Relaxed surfaces of Hg4MnTe4Se (I-4)

Miller indices refer to the conventional cell with roughly a = 10.0 Å, c = 6.3 Å. A slab's termination, or an adsorbate's site, needn't be the most stable one. Unless it was free, the lattice is the bulk crystal's, which may come from another functional.

A (100) slab (16 Hg, 4 Mn, 4 Se and 16 Te atoms), relaxed in PBEsol:
40
Lattice="6.3602 0 0 0 10.0492 0 0 0 35.4441" pbc="T T F"
Te 5.026 8.877 8.168
Hg 3.095 0.565 8.637
Te 1.209 2.304 9.234
Hg 3.675 7.085 9.866
Mn 0.045 0.06 10.135
Se 4.908 4.836 10.066
Hg 3.167 3.173 11.158
Te 1.442 8.051 11.178
Te 4.8 0.966 12.081
Hg 6.173 5.831 12.144
Hg 3.087 9.1 13.237
Te 1.657 4.073 13.335
Hg 0.028 1.931 14.188
Te 4.678 6.986 14.24
Se 1.571 0.004 15.211
Mn 3.182 5.056 15.253
Te 4.668 3.059 16.141
Hg 0.086 8.05 16.16
Hg 3.07 0.994 17.199
Te 1.661 5.975 17.206
Hg 6.25 4.03 18.245
Te 4.841 9.098 18.238
Te 1.488 1.965 19.303
Hg 3.266 7.023 19.284
Se 4.751 5.02 20.233
Mn 0.002 10.017 20.191
Te 1.498 8.087 21.204
Hg 3.208 3.093 21.256
Te 4.837 0.951 22.109
Hg 6.267 5.973 22.207
Hg 2.994 9.242 23.3
Te 1.62 4.058 23.363
Hg 6.349 1.852 24.285
Te 4.623 7.023 24.266
Mn 3.227 4.965 25.309
Se 1.729 0.189 25.377
Hg 0.495 7.989 25.579
Te 4.39 2.72 26.21
Hg 6.276 4.459 26.806
Te 1.847 6.196 27.276

A (132) slab (40 Hg, 10 Mn, 10 Se and 40 Te atoms), relaxed in PBEsol with the first 20 atoms held:
100
Lattice="15.5699 0 0 5.1961 18.3515 0 0 0 23.4704" pbc="T T F"
Te 6.522 0.91 11.636
Te 14.307 0.91 11.636
Hg 6.478 3.731 11.678
Hg 14.263 3.731 11.678
Te 1.336 4.696 11.732
Te 9.121 4.696 11.732
Mn 9.084 7.339 11.747
Mn 16.869 7.339 11.747
Hg 3.971 11.041 11.702
Hg 11.756 11.041 11.702
Se 6.491 11.927 11.747
Se 14.276 11.927 11.747
Te 3.789 8.226 11.787
Te 11.574 8.226 11.787
Hg 6.455 14.598 11.772
Hg 14.24 14.598 11.772
Te 9.119 15.525 11.832
Te 16.904 15.525 11.832
Hg 9.059 18.339 11.835
Hg 16.844 18.339 11.835
Te 1.35 4.529 6.969
Te 9.135 4.529 6.969
Te 4.063 8.279 6.99
Te 11.848 8.279 6.99
Te 6.517 11.857 7.039
Te 14.302 11.857 7.039
Te 6.592 0.84 7.123
Te 14.377 0.84 7.123
Se 9.175 15.551 7.133
Se 16.96 15.551 7.133
Hg 9.471 7.135 7.785
Hg 17.256 7.135 7.785
Hg 6.917 14.478 7.795
Hg 14.702 14.478 7.795
Hg 6.768 3.479 7.925
Hg 14.553 3.479 7.925
Hg 9.423 18.023 7.886
Hg 17.208 18.023 7.886
Mn 4.347 10.707 7.959
Mn 12.132 10.707 7.959
Hg 2.584 3.734 9.335
Hg 10.369 3.734 9.335
Mn 7.704 0.059 9.393
Mn 15.489 0.059 9.393
Hg 5.081 7.34 9.407
Hg 12.866 7.34 9.407
Te 10.347 11.932 9.43
Te 18.132 11.932 9.43
Hg 10.336 14.753 9.364
Hg 18.121 14.753 9.364
Hg 7.631 11.057 9.461
Hg 15.416 11.057 9.461
Te 5.18 15.755 9.521
Te 12.965 15.755 9.521
Te 2.431 0.913 9.571
Te 10.216 0.913 9.571
Se 5.113 4.641 9.554
Se 12.898 4.641 9.554
Te 7.764 8.238 9.652
Te 15.549 8.238 9.652
Te 7.761 8.267 13.846
Te 15.546 8.267 13.846
Se 2.538 0.947 13.947
Se 10.323 0.947 13.947
Te 10.35 12.088 13.928
Te 18.135 12.088 13.928
Te 5.148 4.539 14.025
Te 12.933 4.539 14.025
Hg 7.699 11.096 14.035
Hg 15.484 11.096 14.035
Te 5.037 15.617 13.992
Te 12.822 15.617 13.992
Hg 7.76 0.108 14.077
Hg 15.545 0.108 14.077
Hg 2.452 3.627 14.127
Hg 10.237 3.627 14.127
Mn 10.309 14.746 14.103
Mn 18.094 14.746 14.103
Hg 5.106 7.353 14.168
Hg 12.891 7.353 14.168
Mn 6.96 3.375 15.518
Mn 14.745 3.375 15.518
Hg 9.417 18.171 15.587
Hg 17.202 18.171 15.587
Hg 9.485 7.089 15.651
Hg 17.27 7.089 15.651
Hg 4.177 10.682 15.659
Hg 11.962 10.682 15.659
Hg 6.837 14.401 15.695
Hg 14.622 14.401 15.695
Se 3.935 8.205 16.371
Se 11.72 8.205 16.371
Te 9.238 15.541 16.39
Te 17.023 15.541 16.39
Te 6.589 0.959 16.457
Te 14.374 0.959 16.457
Te 1.328 4.492 16.521
Te 9.113 4.492 16.521
Te 6.568 11.78 16.485
Te 14.353 11.78 16.485

A (132) slab (40 Hg, 10 Mn, 10 Se and 40 Te atoms, net moment 0.1 μB), relaxed in PBEsol with the first 40 atoms held:
100
Lattice="15.5699 0 0 5.1961 18.3515 0 0 0 25.5215" pbc="T T F"
Te 5.223 4.577 11.439
Te 13.008 4.577 11.439
Hg 5.179 7.397 11.481
Hg 12.964 7.397 11.481
Te 7.822 8.362 11.535
Te 15.607 8.362 11.535
Hg 10.457 14.707 11.506
Hg 18.242 14.707 11.506
Te 2.624 0.84 11.636
Te 10.409 0.84 11.636
Hg 2.563 3.654 11.638
Hg 10.348 3.654 11.638
Mn 7.785 11.006 11.55
Mn 15.57 11.006 11.55
Te 10.275 11.893 11.591
Te 18.06 11.893 11.591
Se 5.192 15.594 11.55
Se 12.976 15.594 11.55
Hg 12.941 18.265 11.576
Hg 20.726 18.265 11.576
Te 6.522 11.916 13.687
Te 14.307 11.916 13.687
Hg 6.478 14.736 13.729
Hg 14.263 14.736 13.729
Te 6.378 0.88 13.838
Te 14.163 0.88 13.838
Hg 6.56 3.695 13.754
Hg 14.345 3.695 13.754
Se 9.079 4.581 13.798
Se 16.864 4.581 13.798
Hg 9.044 7.252 13.824
Hg 16.829 7.252 13.824
Te 9.121 15.701 13.783
Te 16.906 15.701 13.783
Mn 9.084 18.345 13.798
Mn 16.869 18.345 13.798
Te 3.923 8.179 13.884
Te 11.708 8.179 13.884
Hg 3.863 10.993 13.886
Hg 11.647 10.993 13.886
Te 13.526 4.384 6.922
Hg 12.639 6.512 8.077
Te 6.759 0.84 9.102
Te 9.239 4.284 9.088
Te 14.684 11.808 9.14
Te 9.263 15.439 9.063
Te 17.08 15.502 9.062
Te 14.563 1.002 9.177
Te 1.35 4.391 9.242
Se 4.043 8.148 9.199
Mn 14.358 3.661 9.302
Te 6.69 11.747 9.251
Se 11.548 8.37 9.378
Hg 9.35 6.86 9.844
Hg 17.372 7.009 9.817
Hg 9.573 18.051 9.84
Hg 17.419 18.128 9.793
Hg 4.291 10.602 9.945
Mn 7.007 3.271 10.035
Hg 12.269 11.055 9.963
Hg 6.887 14.4 9.967
Hg 14.71 14.482 9.962
Hg 2.952 3.445 15.455
Te 10.379 0.964 15.902
Te 12.897 4.919 15.884
Te 2.542 0.783 15.984
Te 7.603 8.246 16.04
Hg 15.649 10.818 16.022
Se 10.332 11.938 15.99
Hg 10.232 3.835 16.079
Te 5.268 4.775 16.054
Mn 13.073 7.64 16.14
Hg 7.763 11.082 16.108
Se 18.197 11.807 16.077
Hg 17.946 14.406 16.094
Te 5.095 15.459 16.068
Te 12.945 15.546 16.071
Hg 7.725 0.006 16.186
Mn 5.049 7.459 16.189
Te 15.65 8.06 16.228
Hg 10.25 14.608 16.161
Hg 20.564 18.242 16.179
Hg 13.652 2.904 17.404
Mn 14.799 14.311 17.459
Mn 7.01 14.404 17.505
Hg 12.091 10.852 17.588
Hg 9.468 7.141 17.738
Hg 17.14 17.912 17.674
Hg 6.862 3.31 17.774
Hg 4.483 10.61 17.793
Hg 9.6 18.071 17.755
Te 3.579 8.131 18.162
Te 11.878 8.227 18.432
Te 14.488 11.908 18.385
Se 6.623 0.836 18.451
Se 14.23 0.757 18.455
Te 6.711 12.017 18.516
Te 9.22 4.497 18.567
Te 16.949 15.357 18.553
Te 9.15 15.477 18.574

A (210) slab (24 Hg, 6 Mn, 6 Se and 24 Te atoms), relaxed in PBEsol:
60
Lattice="6.3602 0 0 0 22.4706 0 0 0 25.6565" pbc="T T F"
Te 4.695 9.054 6.938
Te 4.777 17.946 6.926
Te 4.907 4.485 7.021
Te 4.701 13.469 6.958
Se 4.759 0.017 7.07
Hg 3.503 6.713 7.84
Hg 3.609 20.28 7.807
Hg 3.594 2.209 7.857
Mn 3.659 11.253 7.922
Hg 3.405 15.749 7.883
Hg 6.271 13.523 9.236
Hg 6.311 17.892 9.241
Hg 6.2 0.011 9.264
Mn 6.236 4.494 9.305
Hg 6.201 9.012 9.265
Te 1.413 2.335 9.548
Te 1.558 11.238 9.49
Te 1.383 6.668 9.604
Se 1.453 15.705 9.586
Te 1.52 20.228 9.616
Te 4.767 4.469 11.547
Se 4.707 9 11.59
Te 4.595 18.041 11.569
Te 4.8 13.511 11.701
Te 4.622 22.393 11.66
Hg 3.204 6.809 11.829
Hg 3.194 11.198 11.821
Hg 3.031 15.703 11.821
Mn 3.097 20.222 11.762
Hg 3.039 2.244 11.901
Hg 0.014 0.039 13.834
Hg 0.024 4.428 13.826
Hg 6.218 8.993 13.755
Hg 6.211 18.004 13.834
Mn 6.277 13.486 13.893
Te 1.442 11.314 13.995
Te 1.62 20.197 13.954
Se 1.527 2.237 14.065
Te 1.587 6.768 14.108
Te 1.415 15.666 14.086
Te 4.7 13.48 16.039
Te 4.563 4.569 16.051
Te 4.593 8.902 16.107
Se 4.632 18.003 16.069
Te 4.737 -0.002 16.165
Mn 3.056 6.743 16.35
Hg 3.021 2.225 16.39
Hg 3.019 11.225 16.391
Hg 3.13 15.816 16.414
Hg 3.09 20.184 16.419
Mn 0.478 22.454 17.734
Hg 0.322 4.524 17.815
Hg 0.414 9.027 17.798
Hg 0.428 13.427 17.848
Hg 0.225 17.959 17.772
Te 1.727 6.752 18.634
Se 1.579 11.22 18.585
Te 1.514 2.183 18.716
Te 1.596 15.761 18.729
Te 1.52 20.239 18.697

A (111) slab (24 Hg, 6 Mn, 6 Se and 24 Te atoms), relaxed in PBEsol with the first 22 atoms held:
60
Lattice="11.8927 0 0 3.4014 11.396 0 0 0 28.138" pbc="T T F"
Hg 1.715 3.109 11.52
Te 11.041 10.792 11.879
Hg 9.331 1.63 12.142
Se 6.797 9.495 12.288
Hg 5.021 0.202 12.553
Te 2.457 8.128 12.829
Hg 4.317 10.247 12.936
Te 10.287 6.777 13.219
Mn 11.893 8.862 13.473
Te 5.947 5.32 13.593
Hg 7.662 7.54 13.889
Te 1.693 3.826 14.249
Hg 3.384 6.061 14.512
Se 9.342 2.53 14.657
Hg 10.968 4.633 14.923
Te 5.002 1.162 15.199
Hg 6.862 3.282 15.306
Te 4.341 11.207 15.589
Mn 2.545 1.896 15.842
Te 11.893 9.75 15.963
Hg 10.207 0.575 16.259
Te 7.639 8.257 16.618
Te 10.906 1.858 6.977
Se 6.772 0.502 7.472
Te 5.742 10.565 7.965
Te 13.687 9.344 8.264
Hg 8.485 2.133 8.396
Hg 12 3.704 8.464
Hg 4.477 0.704 8.601
Te 9.306 7.855 8.647
Mn 11.852 0.014 8.721
Hg 11.097 9.929 9.098
Te 5.19 6.275 9.32
Hg 6.793 8.561 9.665
Hg 2.901 7.586 10.039
Se 12.846 5.295 10.156
Hg 10.251 6.083 10.46
Te 8.44 3.804 10.575
Te 4.347 2.378 10.886
Mn 5.921 4.504 11.065
Te 11.895 0.898 11.251
Hg 9.319 10.504 16.851
Se 3.396 7.057 16.97
Hg 5.104 9.162 17.424
Te 10.89 5.69 17.592
Hg 12.816 7.748 17.731
Te 6.759 4.564 17.92
Hg 3.886 4.735 17.932
Hg 11.984 3.306 18.447
Te 2.666 2.406 18.506
Mn 8.495 6.545 18.469
Mn 14.294 10.377 18.696
Hg 7.181 2.084 18.839
Te 10.001 1.431 19.056
Se 9.706 11.167 19.473
Hg 7.25 10.516 19.796
Te 4.638 9.97 20.097
Te 13.372 8.53 20.404
Hg 10.716 8.54 20.472
Te 8.195 7.779 20.768
